Relaxed structures: Fm-3m Al(111) on C2/m Pt3Si(11-1)

4 cells of Al(111) on 1 of Pt3Si(11-1), with [1-10] along [1-10]; the film is strained by +0.1% and −2.6% in the plane and +1.2% along its normal. The learned potential PET-MAD placed the film on the substrate, for up to three pairs of terminations. DFT then relaxed up to 6 Å on each side of the interface, with the rest of the substrate held and the rest of the film rigid, and the same atoms of each slab alone.

The interface (Al24Pt18Si6), relaxed in r2SCAN+rVV10:
48
Lattice="5.4894 0 0 2.6844 4.8663 0 0 0 38.4" pbc="T T F"
Pt 2.304 0.436 6.651
Si 6.675 2.482 6.917
Pt 7.788 4.627 6.87
Pt 4.258 2.485 7.107
Si 3.747 4.311 8.719
Pt 6.086 3.842 8.883
Pt 2.306 1.595 9.053
Pt 5.016 1.266 9.557
Pt 2.727 3.638 10.799
Pt 5.386 3.337 11.416
Si 3.914 0.581 11.493
Pt 1.542 1.043 11.608
Pt 3.599 2.229 13.237
Si 6.715 2.692 13.351
Pt 7.933 4.809 13.397
Pt 5.118 4.497 14.008
Pt 5.63 1.981 15.329
Pt 2.841 1.643 15.812
Pt 7.253 4.258 15.946
Si 4.098 3.802 16.02
Si 3.907 0.785 17.799
Pt 0.812 0.762 17.908
Pt 5.512 3.488 18.044
Pt 2.744 2.847 18.287
Al 8.049 4.699 20.11
Al 6.706 2.245 20.154
Al 4.041 2.258 20.247
Al 5.311 4.755 20.181
Al 2.615 1.48 22.492
Al 5.371 1.47 22.494
Al 3.956 3.916 22.459
Al 6.713 3.9 22.467
Al 1.245 0.654 24.803
Al 3.99 0.654 24.803
Al 2.587 3.087 24.803
Al 5.332 3.087 24.803
Al 3.969 2.276 27.128
Al 6.714 2.276 27.128
Al 5.312 4.71 27.128
Al 8.056 4.71 27.128
Al 2.6 1.444 29.445
Al 5.345 1.444 29.445
Al 3.942 3.877 29.445
Al 6.687 3.877 29.445
Al 1.229 0.615 31.781
Al 3.974 0.615 31.781
Al 2.571 3.048 31.781
Al 5.316 3.048 31.781

The strained slab of Fm-3m Al(111) alone (Al24), relaxed in r2SCAN+rVV10:
24
Lattice="5.4894 0 0 2.6844 4.8663 0 0 0 25.6" pbc="T T F"
Al 3.988 2.297 6.949
Al 5.33 4.73 6.949
Al 8.075 4.73 6.949
Al 6.733 2.297 6.95
Al 2.627 1.471 9.315
Al 5.372 1.471 9.315
Al 3.97 3.904 9.315
Al 6.714 3.904 9.315
Al 1.246 0.646 11.639
Al 3.991 0.646 11.639
Al 2.588 3.08 11.639
Al 5.333 3.08 11.639
Al 3.971 2.269 13.963
Al 6.716 2.269 13.963
Al 5.313 4.702 13.963
Al 8.058 4.702 13.963
Al 2.602 1.436 16.28
Al 5.346 1.436 16.28
Al 3.944 3.87 16.28
Al 6.689 3.87 16.28
Al 1.23 0.607 18.617
Al 3.975 0.607 18.617
Al 2.572 3.041 18.617
Al 5.317 3.041 18.617

The interface (Al24Pt18Si6), relaxed in r2SCAN+rVV10:
48
Lattice="5.4894 0 0 2.6844 4.8663 0 0 0 38.4" pbc="T T F"
Pt 0.743 0.55 6.65
Si 3.998 1.022 6.784
Pt 5.319 3.171 6.973
Pt 2.534 2.888 7.123
Pt 2.672 0.453 8.649
Si 6.566 2.346 8.97
Pt 5.412 0.145 9.204
Pt 4.169 2.687 9.466
Pt 6.249 3.845 10.908
Pt 2.315 1.568 11.159
Si 3.87 4.335 11.157
Pt 5.026 1.307 11.728
Pt 2.685 3.602 13.014
Pt 5.413 3.276 13.576
Si 3.954 0.538 13.675
Pt 1.601 0.985 13.674
Pt 3.316 2.362 15.434
Si 6.443 2.4 15.626
Pt 5.381 0.269 15.697
Pt 5.394 4.512 16.075
Si 3.722 3.651 17.43
Pt 5.467 2.088 18.06
Pt 2.688 1.59 18.185
Pt 7.146 4.376 18.292
Al 1.308 0.949 20.132
Al 5.486 3.498 20.147
Al 4.124 1.054 20.228
Al 2.765 3.377 20.237
Al 2.781 0.199 22.497
Al 5.522 0.205 22.502
Al 4.123 2.633 22.504
Al 6.857 2.629 22.455
Al 2.744 1.811 24.807
Al 5.489 1.811 24.807
Al 4.087 4.245 24.807
Al 6.831 4.245 24.807
Al 1.382 1 27.131
Al 4.127 1 27.131
Al 2.724 3.433 27.131
Al 5.469 3.433 27.131
Al 2.757 0.168 29.448
Al 5.502 0.168 29.448
Al 4.099 2.601 29.448
Al 6.844 2.601 29.448
Al 2.728 1.772 31.785
Al 5.473 1.772 31.785
Al 4.07 4.205 31.785
Al 6.815 4.205 31.785
